Relaxed structures from a DFT study of Cl substituting for Ni at the metastable form of the coincidence interface of Si-terminated NiSi2(111) with O-terminated α-quartz SiO2(0001)

They can include metastable forms and reference structures, such as a clean host or a free molecule. Learned potentials proposed many of the starting structures, and made any amorphous part.

A periodic cell (ClNi36O48Si94), relaxed in r2SCAN with the first 33 atoms held:
179
Lattice="9.52 3.2978 0 -7.616 6.5957 0 -0.1649 -0.3403 27.5244" pbc="T T T"
Si -4.725 6.438 22.574
Si 0.007 7.894 22.567
Si -1.216 3.281 22.749
Si 3.422 4.505 22.912
O 3.299 1.285 23.177
O 0.062 6.481 23.345
O -1.65 4.631 23.546
O 7.673 2.518 23.643
O -0.281 2.346 23.702
O 2.869 5.795 23.733
O -5.008 5.403 23.787
O 3.897 3.492 24.135
Si -0.904 5.771 24.498
Si 3.814 1.872 24.638
Si 0.181 2.374 25.287
Si 2.185 5.782 25.254
Si 0.182 8.958 25.283
Si -5.48 5.61 25.359
Si 5.989 5.664 25.499
Ni -1.783 7.681 25.869
Ni 2.107 1.283 26.104
Ni 4.049 4.513 26.11
Ni 0.314 4.602 26.08
Ni -1.708 1.211 26.214
Ni 2.094 7.889 26.163
Ni -3.618 4.494 26.277
Si 0.221 0.179 26.719
Si 5.904 3.304 26.705
Si 3.986 6.716 26.737
Si 2.149 3.438 26.804
Si -1.619 3.474 26.782
Si -3.626 6.698 26.785
Si 0.19 6.78 26.765
Si -1.565 8.131 0.687
Si 2.279 1.593 0.826
Si 4.183 4.821 0.814
Si 0.41 4.884 0.812
Si -1.534 1.584 0.894
Si -3.394 4.907 0.933
Si 2.264 8.186 0.863
Ni 6.085 3.722 1.605
Ni 4.188 7.044 1.601
Ni 0.34 7.084 1.635
Ni 0.37 0.496 1.668
Ni -1.486 3.783 1.68
Ni 2.293 3.775 1.694
Ni -3.444 7.097 1.684
Si 6.099 5.949 2.343
Si 0.394 2.68 2.416
Si 4.183 2.674 2.416
Si -5.35 5.966 2.371
Si -1.536 5.991 2.409
Si 2.255 5.986 2.359
Si 0.37 9.264 2.378
Si 6.071 3.755 3.92
Si 0.335 7.072 3.936
Si 4.153 7.067 3.922
Si 0.35 0.495 3.972
Si -1.532 3.786 3.97
Si 2.281 3.769 3.977
Si -3.455 7.085 3.973
Ni -5.373 5.969 4.722
Ni 2.238 5.981 4.697
Ni 6.065 5.963 4.667
Ni 0.354 9.261 4.717
Ni 0.373 2.695 4.768
Ni 4.189 2.673 4.778
Ni -1.565 5.983 4.758
Si -1.552 1.573 5.447
Si 2.272 1.575 5.516
Si -3.468 4.861 5.481
Si 0.345 4.903 5.523
Si 4.148 4.888 5.452
Si 2.246 8.161 5.5
Si -1.536 8.17 5.554
Si 2.223 5.979 7.039
Si 6.035 5.966 7.001
Si 0.342 9.253 7.049
Si 0.359 2.709 7.085
Si 4.171 2.663 7.103
Si -5.384 5.982 7.07
Si -1.599 5.999 7.085
Ni -1.563 1.581 7.722
Ni 4.127 4.878 7.733
Ni 2.261 1.594 7.836
Ni -3.514 4.844 7.792
Ni 2.229 8.151 7.819
Ni 0.31 4.942 7.854
Ni -1.536 8.168 7.917
Si 0.353 0.482 8.539
Si -1.593 3.767 8.519
Si 6.035 3.806 8.543
Si 2.224 3.8 8.606
Si 4.125 7.046 8.624
Si -3.468 7.055 8.627
Si 0.324 7.135 8.825
Si -1.516 1.557 10.043
Si 4.091 4.817 10.086
Si -3.512 4.83 10.179
Si 0.223 5.03 10.207
Si 2.191 8.157 10.178
Si 2.358 1.628 10.317
Si -1.564 8.244 10.413
Ni 0.399 0.456 10.783
Ni -1.629 3.692 10.753
Ni 6.08 3.935 10.764
Ni 2.035 3.958 10.863
Ni -3.392 6.956 10.877
Ni 4.112 7.062 10.91
Ni 4.076 2.732 11.342
Si 0.312 2.644 11.549
Si 7.93 2.918 11.63
Si -1.508 5.898 11.605
Si -5.334 5.999 11.625
Si 2.128 6.106 11.591
Si 6.025 5.989 11.731
Ni 3.974 5 12.444
Cl 0.924 7.227 13.027
Si -1.486 3.029 13.055
Si 3.659 2.91 13.498
Si 8.111 4.019 13.735
Si -0.948 5.16 13.859
Si 4.023 6.351 14.104
O -0.066 0.098 14.448
O 4.614 1.944 14.444
O 2.245 2.917 14.365
O 0.465 4.896 14.673
O 3.215 7.643 14.66
O -1.828 6.137 14.792
O 6.915 4.064 14.879
O 5.373 6.368 14.997
Si 1.47 3.864 15.428
Si 2.289 8.763 15.409
Si -2.587 7.376 15.5
Si 6.272 5.26 15.778
O 0.944 8.105 16.009
O 2.618 4.721 16.233
O -3.874 6.716 16.208
O -2.061 2.857 16.396
O 0.589 2.962 16.461
O -6.374 6.056 16.627
O -1.615 8.005 16.626
O 5.256 4.557 16.809
Si -0.128 8.219 17.215
Si -0.779 3.135 17.337
Si -4.925 6.208 17.31
Si 3.752 4.576 17.408
O -0.79 4.646 17.896
O 7.55 3.059 17.956
O -4.497 4.792 17.992
O 3.532 3.176 18.149
O 0.248 7.057 18.27
O 3.638 5.843 18.391
O 2.526 0.724 18.451
O -0.909 2.1 18.556
Si -0.321 5.738 18.997
Si 4.311 7.134 19.104
Si 3.021 2.056 19.19
Si 7.947 4.057 19.168
O -1.641 6.158 19.824
O 3.127 7.96 19.8
O 0.885 5.146 19.91
O 1.736 2.636 19.962
O -0.432 0.116 20.074
O 4.267 1.656 20.135
O 6.637 4.377 20.078
O -4.129 3.354 20.206
Si 1.122 3.834 20.845
Si -2.451 7.106 20.845
Si 2.357 8.919 20.832
Si 5.913 5.408 21.109
O -0.349 3.507 21.408
O -3.443 6.085 21.639
O -6.082 6.45 21.701
O -1.376 7.939 21.729
O 1.339 7.989 21.669
O 4.644 4.761 21.887
O 2.154 4.016 22.061
O -2.577 2.568 22.259

A periodic cell (ClNi36O48Si94), relaxed in r2SCAN with the first 33 atoms held:
179
Lattice="9.52 3.2978 0 -7.616 6.5957 0 -0.1649 -0.3403 27.5244" pbc="T T T"
Si -4.725 6.438 22.574
Si 0.007 7.894 22.567
Si -1.216 3.281 22.749
Si 3.422 4.505 22.912
O 3.299 1.285 23.177
O 0.062 6.481 23.345
O -1.65 4.631 23.546
O 7.673 2.518 23.643
O -0.281 2.346 23.702
O 2.869 5.795 23.733
O -5.008 5.403 23.787
O 3.897 3.492 24.135
Si -0.904 5.771 24.498
Si 3.814 1.872 24.638
Si 0.181 2.374 25.287
Si 2.185 5.782 25.254
Si 0.182 8.958 25.283
Si -5.48 5.61 25.359
Si 5.989 5.664 25.499
Ni -1.783 7.681 25.869
Ni 2.107 1.283 26.104
Ni 4.049 4.513 26.11
Ni 0.314 4.602 26.08
Ni -1.708 1.211 26.214
Ni 2.094 7.889 26.163
Ni -3.618 4.494 26.277
Si 0.221 0.179 26.719
Si 5.904 3.304 26.705
Si 3.986 6.716 26.737
Si 2.149 3.438 26.804
Si -1.619 3.474 26.782
Si -3.626 6.698 26.785
Si 0.19 6.78 26.765
Si -1.516 8.144 0.687
Si 2.335 1.612 0.826
Si 4.241 4.832 0.815
Si 0.461 4.9 0.818
Si -1.469 1.602 0.896
Si -3.329 4.934 0.934
Si 2.325 8.2 0.863
Ni 6.157 3.736 1.612
Ni 0.41 7.103 1.649
Ni 4.261 7.062 1.596
Ni 0.437 0.511 1.667
Ni -1.426 3.8 1.688
Ni 2.355 3.796 1.696
Ni -3.377 7.128 1.698
Si 0.465 2.698 2.416
Si 4.255 2.707 2.437
Si -5.276 5.985 2.371
Si -1.463 6.012 2.412
Si 2.336 6.007 2.369
Si 6.166 5.963 2.356
Si 0.448 9.285 2.395
Si 6.192 3.781 3.934
Si 0.449 7.105 3.949
Si 4.275 7.096 3.921
Si 0.469 0.517 3.97
Si -1.426 3.811 3.98
Si 2.387 3.812 3.981
Si -3.341 7.141 3.986
Ni -5.243 5.999 4.718
Ni 2.368 6.024 4.71
Ni 6.179 5.982 4.686
Ni 0.488 2.717 4.761
Ni 4.297 2.748 4.808
Ni -1.452 6.013 4.761
Ni 0.491 9.289 4.753
Si -1.429 1.608 5.471
Si 2.395 1.606 5.506
Si -3.347 4.883 5.492
Si 0.478 4.93 5.495
Si 4.273 4.951 5.538
Si -1.417 8.213 5.535
Si 2.398 8.199 5.534
Si 6.209 6.004 7.032
Si 0.527 2.73 7.081
Si 4.332 2.767 7.13
Si -5.202 6.014 7.071
Si -1.423 6.045 7.088
Si 2.392 6.048 7.059
Si 0.527 9.289 7.092
Ni -1.392 1.606 7.753
Ni 2.444 1.628 7.817
Ni -3.323 4.881 7.807
Ni 0.496 4.962 7.795
Ni 4.296 5.007 7.874
Ni -1.385 8.229 7.863
Ni 2.447 8.204 7.876
Si -1.387 3.817 8.517
Si 0.539 0.532 8.582
Si 2.406 3.846 8.589
Si 6.205 3.842 8.573
Si -3.278 7.095 8.595
Si 0.52 7.166 8.67
Si 4.326 7.167 8.82
Si -1.332 1.607 10.093
Si 2.568 1.689 10.22
Si -3.265 4.918 10.201
Si 0.484 5.045 10.175
Si 4.263 4.983 10.291
Si 2.5 8.27 10.328
Si -1.408 8.327 10.384
Ni -1.349 3.821 10.735
Ni 0.588 0.583 10.813
Ni 2.311 3.955 10.816
Ni 6.237 3.962 10.782
Ni -3.18 7.01 10.825
Ni 0.591 7.237 10.927
Ni 4.406 7.325 11.26
Si 0.558 2.745 11.547
Ni 4.192 2.634 11.631
Si -3.231 2.787 11.616
Si 8.123 2.88 11.709
Si -1.26 6.061 11.71
Si 2.408 6.04 11.813
Si -5.152 6.429 11.941
Si -1.33 3.033 12.985
Cl 4.431 3.667 13.521
Si 3.926 6.931 13.465
Si 3.162 1.74 13.573
Si 8.119 4.113 13.767
Si -0.811 5.079 13.851
O 0.727 4.856 14.392
O 2.945 7.876 14.35
O 1.991 2.46 14.491
O 5.03 6.347 14.539
O -3.412 7.596 14.579
O -0.134 0.317 14.65
O 6.874 4.3 14.813
O -1.658 5.708 15.068
Si 1.343 3.68 15.354
Si 2.46 8.979 15.425
Si 5.969 5.445 15.537
Si -2.395 7.011 15.667
O -1.251 8.066 16.109
O 0.144 3.038 16.244
O -5.765 6.225 16.204
O -2.515 3.138 16.297
O 2.419 4.446 16.288
O 1.386 8.341 16.438
O 5.037 4.659 16.586
O -3.228 6.526 16.952
Si -1.166 3.055 17.204
Si -0.024 8.068 17.174
Si 3.635 4.453 17.355
Si -4.715 6.129 17.423
O 0.108 6.618 17.858
O -4.674 4.618 17.984
O -1.243 1.704 18.078
O 3.62 3.014 18.084
O -1.071 4.301 18.209
O 7.29 2.587 18.298
O 3.51 5.66 18.431
O -5.153 7.21 18.538
Si -0.442 5.58 18.959
Si 7.832 3.864 19.127
Si 4.172 6.976 19.113
Si 3.002 1.998 19.182
O -1.635 6.261 19.796
O 3.025 7.855 19.808
O 1.716 2.677 19.878
O 0.819 5.154 19.895
O -0.379 0.161 19.973
O 6.648 4.333 20.129
O 4.201 1.654 20.202
O 5.302 6.56 20.194
Si 1.117 3.845 20.815
Si 2.345 8.936 20.786
Si -2.463 7.125 20.867
Si 5.908 5.378 21.12
O -0.337 3.485 21.41
O 1.3 8.053 21.641
O -3.427 6.072 21.659
O -6.062 6.428 21.659
O -1.399 7.948 21.77
O 4.671 4.723 21.93
O 2.171 4.033 22.017
O -2.587 2.597 22.249

A periodic cell (Ni37O48Si94), relaxed in r2SCAN with the first 33 atoms held:
179
Lattice="9.52 3.2978 0 -7.616 6.5957 0 -0.1649 -0.3403 27.5244" pbc="T T T"
Si -4.725 6.438 22.574
Si 0.007 7.894 22.567
Si -1.216 3.281 22.749
Si 3.422 4.505 22.912
O 3.299 1.285 23.177
O 0.062 6.481 23.345
O -1.65 4.631 23.546
O 7.673 2.518 23.643
O -0.281 2.346 23.702
O 2.869 5.795 23.733
O -5.008 5.403 23.787
O 3.897 3.492 24.135
Si -0.904 5.771 24.498
Si 3.814 1.872 24.638
Si 0.181 2.374 25.287
Si 2.185 5.782 25.254
Si 0.182 8.958 25.283
Si -5.48 5.61 25.359
Si 5.989 5.664 25.499
Ni -1.783 7.681 25.869
Ni 2.107 1.283 26.104
Ni 4.049 4.513 26.11
Ni 0.314 4.602 26.08
Ni -1.708 1.211 26.214
Ni 2.094 7.889 26.163
Ni -3.618 4.494 26.277
Si 0.221 0.179 26.719
Si 5.904 3.304 26.705
Si 3.986 6.716 26.737
Si 2.149 3.438 26.804
Si -1.619 3.474 26.782
Si -3.626 6.698 26.785
Si 0.19 6.78 26.765
Si -1.539 8.119 0.69
Si 2.309 1.577 0.828
Si 4.211 4.802 0.814
Si 0.435 4.869 0.817
Si -1.502 1.565 0.894
Si -3.361 4.889 0.933
Si 2.296 8.164 0.866
Ni 6.119 3.704 1.608
Ni 4.226 7.021 1.602
Ni 0.376 7.067 1.645
Ni 0.404 0.473 1.663
Ni -1.455 3.761 1.683
Ni 2.322 3.757 1.694
Ni -3.407 7.08 1.682
Si 0.428 2.655 2.414
Si 4.218 2.656 2.411
Si -5.311 5.945 2.364
Si 6.136 5.925 2.351
Si -1.499 5.969 2.406
Si 2.295 5.966 2.36
Si 0.409 9.247 2.384
Si 6.128 3.721 3.926
Si 0.393 7.044 3.948
Si 4.218 7.032 3.926
Si 0.411 0.453 3.969
Si -1.475 3.747 3.974
Si 2.33 3.741 3.978
Si -3.393 7.056 3.97
Ni -5.301 5.933 4.705
Ni 6.129 5.922 4.681
Ni 2.302 5.953 4.701
Ni 0.415 9.231 4.733
Ni 0.431 2.646 4.76
Ni 4.237 2.646 4.764
Ni -1.502 5.945 4.755
Si -1.486 1.539 5.477
Si 2.335 1.531 5.512
Si -3.402 4.82 5.482
Si 0.412 4.853 5.504
Si 4.213 4.851 5.463
Si -1.485 8.139 5.536
Si 2.324 8.135 5.497
Si 2.307 5.941 7.046
Si 6.126 5.91 7.021
Si 0.437 2.636 7.082
Si 4.242 2.626 7.094
Si -5.281 5.932 7.058
Si -1.505 5.95 7.086
Si 0.43 9.208 7.073
Ni -1.478 1.521 7.772
Ni 2.349 1.526 7.826
Ni -3.405 4.796 7.791
Ni 4.205 4.839 7.753
Ni 0.405 4.861 7.816
Ni 2.349 8.12 7.811
Ni -1.476 8.13 7.872
Si -1.492 3.719 8.547
Si 0.448 0.434 8.586
Si 2.317 3.728 8.594
Si 6.119 3.747 8.582
Si -3.374 7.003 8.639
Si 4.229 7 8.638
Si 0.428 7.071 8.652
Si -1.429 1.501 10.119
Si 4.189 4.761 10.101
Si -3.391 4.758 10.181
Si 0.379 4.916 10.176
Si 2.375 8.147 10.209
Si 2.462 1.552 10.315
Si -1.531 8.203 10.416
Ni 0.493 0.438 10.828
Ni -1.473 3.695 10.786
Ni 2.2 3.835 10.834
Ni 6.173 3.865 10.812
Ni -3.322 6.865 10.887
Ni 4.24 6.986 10.916
Ni 0.464 7.152 10.914
Ni 4.192 2.634 11.414
Si 0.44 2.612 11.582
Si -5.264 5.925 11.622
Si 2.24 5.975 11.633
Si 8.034 2.771 11.714
Si -1.361 5.933 11.671
Si 6.165 5.945 11.729
Ni 4.093 4.907 12.447
Si -1.361 2.986 13.082
Si 3.742 2.864 13.557
Si 8.102 3.978 13.774
Si -0.897 5.146 13.861
Si 4.006 6.332 14.014
O 2.308 2.951 14.39
O 3.012 7.561 14.39
O 4.644 1.891 14.548
O -0.132 0.066 14.584
O 0.586 5.033 14.587
O -1.87 6.028 14.806
O 6.859 4.139 14.851
O 5.263 6.428 15.036
Si 1.492 3.929 15.392
Si 2.579 8.804 15.369
Si -2.282 7.409 15.546
Si 6.205 5.307 15.771
O -5.6 6.134 15.991
O -0.956 8.073 16.172
O 0.513 3.03 16.338
O 2.593 4.761 16.272
O -2.139 2.903 16.412
O 1.643 8.236 16.546
O 5.223 4.552 16.802
O -3.237 6.931 16.757
Si -0.809 3.173 17.286
Si -4.631 6.308 17.269
Si 0.201 8.263 17.273
Si 3.734 4.626 17.436
O -0.794 4.677 17.861
O 7.57 3.072 18.031
O -4.455 4.889 18.044
O 3.495 3.256 18.229
O 2.378 0.807 18.291
O 0.235 7.062 18.337
O 3.666 5.934 18.369
O -0.859 2.123 18.502
Si -0.302 5.708 19.008
Si 4.28 7.236 19.11
Si 2.987 2.033 19.153
Si 7.944 4.139 19.187
O 3.05 8.074 19.716
O 0.925 5.069 19.861
O -1.592 6.068 19.898
O 4.262 1.523 20.01
O 1.745 2.55 20.029
O 6.598 4.529 20.009
O -0.498 0.226 20.191
O -4.235 3.459 20.287
Si 1.132 3.792 20.849
Si -2.438 7.066 20.837
Si 2.321 8.975 20.834
Si 5.874 5.486 21.109
O -0.348 3.501 21.407
O -3.437 6.078 21.656
O -6.078 6.449 21.7
O -1.381 7.942 21.715
O 1.335 7.995 21.658
O 4.64 4.766 21.885
O 2.152 4.013 22.068
O -2.592 2.596 22.256

A slab (ClNi36O48Si94, net moment 3.8 μB), relaxed in r2SCAN with the first 33 atoms held:
179
Lattice="9.52 3.2978 0 -7.616 6.5957 0 0 0 39.92" pbc="T T F"
Si -4.725 6.438 15.118
Si 0.007 7.894 15.111
Si -1.216 3.281 15.294
Si 3.422 4.505 15.457
O 3.299 1.285 15.722
O 0.062 6.481 15.89
O -1.65 4.631 16.091
O -0.281 2.346 16.247
O 0.057 9.114 16.187
O -5.008 5.403 16.331
O 2.869 5.795 16.277
O 3.897 3.492 16.68
Si -0.904 5.771 17.042
Si 3.814 1.872 17.183
Si 0.181 2.374 17.831
Si 2.185 5.782 17.799
Si 0.182 8.958 17.827
Si -5.48 5.61 17.904
Si 5.989 5.664 18.043
Ni -1.783 7.681 18.413
Ni 2.107 1.283 18.648
Ni 0.314 4.602 18.624
Ni 4.049 4.513 18.654
Ni 2.094 7.889 18.708
Ni -3.618 4.494 18.822
Ni 7.812 4.509 18.758
Si 5.904 3.304 19.25
Si 0.221 0.179 19.264
Si 2.149 3.438 19.348
Si -1.619 3.474 19.327
Si -3.626 6.698 19.329
Si 3.986 6.716 19.282
Si 0.19 6.78 19.31
O 2.369 9.026 6.498
O -2.163 7.373 6.633
O 0.92 4.12 6.865
O 5.605 5.749 6.884
O 2.717 2.308 7.579
O 7.405 3.978 7.665
O -0.724 0.846 8.047
Si 1.934 9.237 8.04
O 4.072 2.455 8.069
Si 1.76 3.574 8.132
Si -2.755 7.574 8.121
Si 6.478 5.289 8.164
O -3.75 6.404 8.602
O 0.891 8.164 8.632
O -2.022 3.092 8.764
O 2.733 4.646 8.853
O -6.35 6.04 9.072
O 0.669 3.003 9.19
O 5.406 4.821 9.291
O -1.659 7.822 9.287
Si -4.89 6.228 9.723
Si -0.811 3.176 9.827
Si -0.18 8.154 9.829
Si 3.93 4.666 9.936
O -0.831 4.637 10.51
O 7.407 2.964 10.631
O -4.495 4.936 10.626
O 2.665 0.951 10.656
O 3.832 3.348 10.869
O 3.705 5.945 10.899
O 0.285 7.014 10.873
O -1.078 2.079 10.983
Si 3.14 2.121 11.643
Si -0.283 5.694 11.583
Si 7.877 4.061 11.707
Si 4.318 7.215 11.66
O 3.105 8.003 12.363
O 1.82 2.614 12.455
O 0.935 5.099 12.483
O -1.555 6.097 12.493
O 9.082 3.495 12.614
O 4.261 1.536 12.651
O 6.616 4.409 12.678
O 5.371 6.72 12.801
Si 1.165 3.767 13.372
Si -2.434 7.062 13.414
Si 2.334 8.978 13.363
Si 5.896 5.461 13.666
O -0.311 3.441 13.963
O -3.429 6.056 14.233
O 1.319 8.035 14.207
O -6.096 6.474 14.271
O -1.41 7.942 14.334
O 4.643 4.797 14.465
O 2.167 3.957 14.629
O -2.599 2.599 14.845
Si -1.708 7.781 20.764
Si 2.134 1.24 20.898
Si 0.258 4.534 20.887
Si 4.038 4.471 20.882
Si 2.125 7.826 20.936
Si -3.538 4.548 21.004
Si 7.846 4.531 20.963
Ni 0.227 0.137 21.732
Ni 5.944 3.377 21.667
Ni -3.584 6.743 21.746
Ni 0.208 6.733 21.717
Ni 4.048 6.687 21.682
Ni -1.638 3.427 21.755
Ni 2.144 3.429 21.756
Si -5.486 5.612 22.429
Si 2.119 5.63 22.439
Si 5.955 5.593 22.426
Si 0.225 8.919 22.444
Si 0.252 2.326 22.467
Si 4.042 2.326 22.46
Si -1.673 5.638 22.462
Si 0.223 0.128 24.038
Si -1.664 3.427 24.044
Si 2.145 3.423 24.041
Si 5.936 3.412 23.987
Si -3.572 6.729 24.034
Si 0.219 6.728 24.021
Si 4.029 6.709 24.008
Ni 0.245 2.326 24.806
Ni 4.052 2.327 24.803
Ni -5.481 5.612 24.773
Ni -1.674 5.63 24.804
Ni 2.119 5.624 24.796
Ni 5.933 5.605 24.769
Ni 0.209 8.926 24.792
Si -3.573 4.512 25.546
Si 7.849 4.531 25.55
Si 2.12 7.827 25.535
Si 2.15 1.222 25.551
Si 0.219 4.523 25.579
Si 4.026 4.516 25.562
Si -1.681 7.82 25.596
Si 0.253 2.335 27.134
Si 4.054 2.316 27.141
Si -5.464 5.615 27.117
Si -1.672 5.638 27.137
Si 2.117 5.618 27.141
Si 5.932 5.601 27.116
Si 0.204 8.93 27.133
Ni 2.165 1.219 27.849
Ni 7.864 4.546 27.847
Ni 2.116 7.838 27.825
Ni -3.551 4.508 27.854
Ni 0.209 4.526 27.904
Ni 4.02 4.494 27.878
Ni -1.685 7.818 27.931
Si 0.251 0.134 28.637
Si 4.029 6.713 28.57
Si -1.685 3.417 28.732
Si 2.119 3.418 28.72
Si 5.943 3.435 28.687
Si -3.568 6.685 28.73
Si 0.225 6.75 28.69
Si 2.228 1.24 30.202
Si 7.883 4.495 30.186
Si 2.122 7.814 30.2
Si -3.597 4.431 30.254
Si 0.148 4.602 30.268
Si 3.981 4.388 30.366
Si -1.779 7.86 30.433
Ni 4.004 6.647 30.745
Ni 0.311 0.112 30.887
Ni 6.028 3.497 30.927
Ni 0.218 6.796 30.947
Ni 1.947 3.5 31.018
Ni -3.634 6.521 31.004
Ni -1.708 3.376 31.06
Ni 3.953 2.28 31.409
Si 0.175 2.303 31.743
Si -5.521 5.46 31.843
Si -1.694 5.674 31.798
Si 2.127 5.7 31.806
Si 0.271 8.963 31.76
Si 5.768 5.582 31.919
Si 2.346 1.989 32.938
Si 3.891 6.69 33.169
Si 0.175 0.414 33.276
Si -0.67 4.254 33.328
Si -1.775 2.248 33.357
Cl 2.803 2.802 34.789

A slab (Ni37O48Si94, net moment 3.8 μB), relaxed in r2SCAN with the first 33 atoms held:
179
Lattice="9.52 3.2978 0 -7.616 6.5957 0 0 0 39.92" pbc="T T F"
Si -4.725 6.438 15.118
Si 0.007 7.894 15.111
Si -1.216 3.281 15.294
Si 3.422 4.505 15.457
O 3.299 1.285 15.722
O 0.062 6.481 15.89
O -1.65 4.631 16.091
O -0.281 2.346 16.247
O 0.057 9.114 16.187
O -5.008 5.403 16.331
O 2.869 5.795 16.277
O 3.897 3.492 16.68
Si -0.904 5.771 17.042
Si 3.814 1.872 17.183
Si 0.181 2.374 17.831
Si 2.185 5.782 17.799
Si 0.182 8.958 17.827
Si -5.48 5.61 17.904
Si 5.989 5.664 18.043
Ni -1.783 7.681 18.413
Ni 2.107 1.283 18.648
Ni 0.314 4.602 18.624
Ni 4.049 4.513 18.654
Ni 2.094 7.889 18.708
Ni -3.618 4.494 18.822
Ni 7.812 4.509 18.758
Si 5.904 3.304 19.25
Si 0.221 0.179 19.264
Si 2.149 3.438 19.348
Si -1.619 3.474 19.327
Si -3.626 6.698 19.329
Si 3.986 6.716 19.282
Si 0.19 6.78 19.31
O 2.363 9.022 6.496
O -2.156 7.378 6.636
O 0.925 4.123 6.863
O 5.604 5.747 6.888
O 2.721 2.311 7.579
O 7.404 3.976 7.667
O -0.724 0.845 8.046
Si 1.933 9.236 8.04
O 4.075 2.458 8.071
Si 1.763 3.576 8.131
Si -2.751 7.577 8.124
Si 6.478 5.288 8.166
O -3.746 6.406 8.603
O 0.893 8.163 8.636
O -2.021 3.091 8.764
O 2.735 4.649 8.854
O -6.346 6.039 9.067
O 0.671 3.004 9.187
O 5.407 4.821 9.295
O -1.658 7.826 9.292
Si -4.889 6.229 9.722
Si -0.809 3.178 9.826
Si -0.178 8.157 9.834
Si 3.93 4.668 9.939
O -0.829 4.641 10.505
O 7.412 2.969 10.632
O -4.494 4.937 10.625
O 2.663 0.952 10.653
O 3.829 3.35 10.871
O 3.705 5.947 10.902
O 0.284 7.018 10.88
O -1.072 2.082 10.984
Si 3.141 2.12 11.643
Si -0.282 5.694 11.584
Si 7.876 4.067 11.709
Si 4.314 7.221 11.661
O 3.098 8.013 12.354
O 1.822 2.609 12.459
O 0.938 5.094 12.48
O -1.553 6.09 12.498
O 4.265 1.532 12.645
O 9.073 3.502 12.626
O 6.61 4.42 12.67
O 5.361 6.729 12.808
Si 1.166 3.765 13.372
Si -2.432 7.06 13.414
Si 2.33 8.981 13.364
Si 5.893 5.467 13.666
O -0.311 3.441 13.964
O -3.429 6.056 14.234
O 1.321 8.034 14.208
O -6.095 6.473 14.27
O -1.409 7.942 14.332
O 4.643 4.797 14.465
O 2.167 3.958 14.63
O -2.6 2.6 14.843
Si -1.711 7.783 20.761
Si 2.13 1.243 20.897
Si 0.258 4.536 20.888
Si 4.038 4.47 20.884
Si 2.124 7.827 20.936
Si -3.537 4.55 21.003
Si 7.845 4.53 20.964
Ni 0.226 0.135 21.734
Ni 5.943 3.377 21.677
Ni -3.59 6.745 21.74
Ni 0.203 6.738 21.72
Ni 4.05 6.688 21.677
Ni -1.635 3.429 21.754
Ni 2.143 3.43 21.76
Si -5.486 5.611 22.431
Si 2.119 5.635 22.432
Si 5.958 5.596 22.426
Si 0.251 2.324 22.47
Si 4.04 2.325 22.463
Si -1.678 5.642 22.46
Si 0.227 8.921 22.455
Si 0.226 0.125 24.041
Si -1.659 3.43 24.043
Si 2.144 3.428 24.046
Si 5.937 3.41 23.995
Si -3.581 6.735 24.029
Si 0.212 6.735 24.024
Si 4.037 6.709 24.003
Ni 0.25 2.322 24.811
Ni 4.046 2.329 24.811
Ni -5.477 5.603 24.777
Ni -1.689 5.639 24.799
Ni 2.119 5.639 24.784
Ni 5.947 5.61 24.765
Ni 0.214 8.928 24.81
Si 0.212 4.532 25.546
Si 4.032 4.527 25.536
Si 2.152 1.209 25.565
Si -3.572 4.51 25.565
Si 7.853 4.533 25.567
Si -1.683 7.825 25.599
Si 2.128 7.832 25.552
Si 0.253 2.328 27.135
Si -5.456 5.602 27.132
Si 2.118 5.636 27.125
Si 5.943 5.601 27.115
Si -1.699 5.655 27.134
Si 4.046 2.311 27.152
Si 0.213 8.935 27.152
Ni 4.02 4.508 27.829
Ni 0.188 4.55 27.84
Ni 2.132 7.84 27.85
Ni 2.166 1.189 27.873
Ni -3.552 4.498 27.883
Ni 7.869 4.547 27.874
Ni -1.692 7.833 27.935
Si 2.107 3.415 28.587
Si 4.039 6.702 28.614
Si 0.259 0.138 28.688
Si -1.675 3.423 28.741
Si 5.939 3.451 28.694
Si 0.22 6.765 28.653
Si -3.56 6.685 28.761
Si 7.932 4.526 30.232
Si 0.136 4.667 30.186
Si 2.154 7.871 30.222
Si 2.275 1.23 30.306
Si -3.556 4.421 30.313
Si 4.009 4.404 30.273
Si -1.784 7.923 30.488
Ni 1.929 3.498 30.796
Ni 4.021 6.641 30.822
Ni 6.034 3.578 30.938
Ni 0.217 6.876 30.895
Ni -3.577 6.529 31.034
Ni -7.261 6.716 30.952
Ni -1.6 3.412 31.082
Ni 3.947 2.377 31.428
Si 2.071 5.672 31.589
Si 0.297 2.244 31.816
Si -1.613 5.696 31.848
Si 0.244 9.035 31.796
Si -5.485 5.467 31.893
Si 5.835 5.598 32.017
Si 2.52 3.222 33.02
Si 3.824 6.582 33.206
Si -0.203 0.329 33.372
Si -1.603 2.453 33.373
Si -0.378 4.449 33.465
Ni 1.848 5.196 33.683
